Relaxed structures from a DFT study of Mo(NMe2)4 adsorbed on Si0.5Ge0.5(100)-(2×1), with one H on each dimer atom

They can include metastable forms and reference structures, such as a clean host or a free molecule. Learned potentials proposed many of the starting structures, and made any amorphous part.

A slab (C8Ge28H48MoN4Si28), relaxed in r2SCAN+rVV10 with the first 32 atoms held:
117
Lattice="11.0667 0 0 0 11.0667 0 0 0 35" pbc="T T F"
H 3.598 0.842 5.015
H 9.121 0.841 5.006
H 4.704 1.916 5.021
H 10.257 1.954 5.036
H 0.807 3.582 5.037
H 6.372 3.599 5.017
H 1.93 4.685 5.029
H 7.483 4.721 5.046
H 9.133 6.326 5.044
H 3.584 6.371 5
H 4.724 7.489 5.036
H 10.237 7.505 5.044
H 0.831 9.102 5.049
H 6.342 9.119 5.042
H 1.928 10.234 5.017
H 7.467 10.225 5.018
Ge 2.767 0 5.959
Ge 8.3 0 5.959
Si 0 2.767 5.959
Ge 5.533 2.767 5.959
Ge 2.767 5.533 5.959
Si 8.3 5.533 5.959
Si 0 8.3 5.959
Si 5.533 8.3 5.959
Si 1.383 1.383 7.343
Ge 6.917 1.383 7.343
Si 4.15 4.15 7.343
Ge 9.683 4.15 7.343
Si 1.383 6.917 7.343
Si 6.917 6.917 7.343
Ge 4.15 9.683 7.343
Ge 9.683 9.683 7.343
Si 2.725 2.806 8.674
Si 0.05 5.513 8.703
Ge 5.531 5.536 8.718
Ge 2.754 8.278 8.74
Si 8.257 8.303 8.688
Si 5.549 11.046 8.715
Ge 0 0.044 8.758
Ge 8.331 2.743 8.786
Ge 4.117 1.382 9.986
Ge 9.663 6.9 9.986
Si 1.37 4.129 10.134
Si 6.929 4.168 10.056
Si 1.399 9.702 10.054
Si 9.716 1.397 10.223
Ge 4.162 6.921 10.222
Ge 6.904 9.663 10.17
Ge 5.531 2.782 11.358
Si 8.273 5.547 11.353
Ge 11.056 8.325 11.356
Si 2.77 11.053 11.356
Si 0.038 2.761 11.571
Ge 2.73 5.494 11.616
Si 5.535 8.304 11.648
Ge 8.342 11.057 11.626
Si 1.456 1.285 12.815
Ge 9.63 4.234 12.832
Si 4.082 9.775 12.848
Ge 6.83 1.439 12.914
Si 6.987 6.838 12.852
Ge 1.284 6.986 12.926
Si 9.784 9.611 12.902
Ge 4.226 4.081 12.95
Si 4.998 0.472 14.095
Ge 3.257 2.173 14.13
Ge 7.786 3.315 14.144
Si 6.077 5.064 14.109
Si 10.511 6.045 14.112
Ge 8.808 7.784 14.105
Ge 2.257 8.88 14.124
Si 0.506 10.596 14.068
H 5.362 0.118 15.497
H 5.74 5.449 15.512
H 10.802 5.638 15.516
H 2.349 6.012 15.507
H 8.437 8.15 15.549
H 0.156 11.008 15.462
H 2.838 2.468 15.58
H 8.198 2.97 15.587
H 2.647 8.529 15.571
H 5.109 8.729 15.635
H 3.594 4.936 16.173
H 6.171 7.482 16.318
H 1.876 4.573 16.421
C 2.618 5.381 16.368
C 5.701 8.445 16.518
H 6.493 9.198 16.631
H 1.006 7.383 17.105
H 5.756 3.474 17.239
H 3.672 10.037 17.238
H 7.55 5.239 17.338
N 2.647 6.133 17.609
N 4.894 8.368 17.721
C 1.352 6.721 17.912
H 0.59 5.939 18.04
C 4.299 9.652 18.055
H 4.273 3.744 18.176
C 5.35 3.921 18.16
N 5.628 5.347 18.203
H 5.079 10.402 18.248
C 7.058 5.606 18.252
H 7.246 6.679 18.331
Mo 4.274 6.702 18.486
H 1.409 7.3 18.836
H 5.804 3.389 19.009
H 3.682 9.56 18.951
H 7.535 5.105 19.105
N 3.926 6.951 20.378
H 2.458 5.459 20.479
H 5.426 8.393 20.632
C 3.066 6.07 21.148
C 4.774 7.76 21.236
H 3.642 5.401 21.804
H 2.388 6.651 21.79
H 5.403 7.142 21.894
H 4.168 8.411 21.881
